Relaxed structures from a DFT study of the gas-phase reaction Si(CH3)3(OCH3) + Si(O)(OSiH3)3 → Si(CH2)(CH3)2(OCH3) + Si(OH)(OSiH3)3; second reactant: a molecular model of a non-bridging oxygen, surface modeled: silica

They can include metastable forms and fragments. Learned potentials proposed many of the starting structures.

A free molecule (4 C, 11 H, 1 O and 1 Si atoms, doublet), relaxed in ωB97X-D3(BJ):
17
pbc="F F F"
C -1.273 -1.274 0.648
H -2.082 -1.664 0.018
H -1.374 -1.519 1.712
Si 0.166 -0.341 -0.048
C 1.075 0.49 1.358
H 1.934 1.068 0.984
H 1.456 -0.263 2.067
H 0.42 1.174 1.92
C 1.302 -1.453 -1.017
H 1.73 -2.238 -0.375
H 0.76 -1.941 -1.842
H 2.131 -0.871 -1.451
O -0.376 0.779 -1.144
C -1.28 1.799 -0.776
H -1.591 2.34 -1.683
H -0.815 2.525 -0.084
H -2.184 1.388 -0.289

The products' complex (4 C, 21 H, 5 O and 5 Si atoms, doublet), relaxed in ωB97X-D3(BJ):
35
pbc="F F F"
C 1.41 -1.352 1.794
H 2.101 -0.521 1.567
H 1.612 -1.712 2.817
H 1.606 -2.173 1.087
O 0.054 -0.951 1.658
Si -0.475 0.522 2.255
C 0.514 1.856 1.45
H -0.607 -1.523 0.097
H 0.567 2.874 1.852
H 1.071 1.702 0.519
C -0.223 0.583 4.103
H -0.57 1.55 4.502
H 0.838 0.473 4.376
H -0.795 -0.215 4.603
C -2.28 0.592 1.819
H -2.711 1.559 2.124
H -2.833 -0.209 2.334
H -2.428 0.48 0.735
O -0.751 -1.631 -0.865
Si -0.247 -0.387 -1.772
O -1.146 0.936 -1.516
Si -1.091 2.57 -1.608
H 0.312 3.048 -1.699
H -1.733 3.137 -0.397
H -1.837 3.019 -2.811
O 1.298 0.027 -1.443
Si 2.763 -0.641 -1.761
H 3.727 -0.119 -0.76
H 2.691 -2.122 -1.65
H 3.216 -0.273 -3.125
O -0.354 -0.859 -3.322
Si -0.824 -2.252 -4.062
H -0.705 -2.037 -5.525
H -2.231 -2.579 -3.72
H 0.061 -3.373 -3.656

The reactants' complex (4 C, 21 H, 5 O and 5 Si atoms, doublet), relaxed in ωB97X-D3(BJ):
35
pbc="F F F"
C 1.477 -0.744 -1.489
H 0.785 -1.411 -2.028
H 2.109 -0.219 -2.225
H 2.127 -1.348 -0.839
O 0.753 0.174 -0.68
Si 0.182 1.606 -1.373
C -0.774 1.191 -2.918
H -1.615 0.523 -2.681
H -0.141 0.7 -3.674
H -1.179 2.111 -3.372
C 1.673 2.65 -1.798
H 1.347 3.611 -2.229
H 2.332 2.166 -2.535
H 2.268 2.87 -0.897
C -0.875 2.479 -0.122
H -0.335 2.649 0.821
H -1.788 1.908 0.097
H -1.166 3.463 -0.525
O -1.447 -0.661 -0.183
Si -0.691 -1.201 1.192
O -1.944 -1.772 2.058
Si -2.947 -1.113 3.185
H -2.305 -1.16 4.523
H -4.197 -1.91 3.206
H -3.257 0.297 2.837
O 0.345 -2.41 0.889
Si 0.323 -3.857 0.116
H -0.659 -3.837 -0.997
H 1.682 -4.104 -0.429
H -0.029 -4.937 1.071
O 0.063 -0.069 2.068
Si 1.617 0.463 2.182
H 2.563 -0.466 1.518
H 1.949 0.538 3.627
H 1.75 1.82 1.602
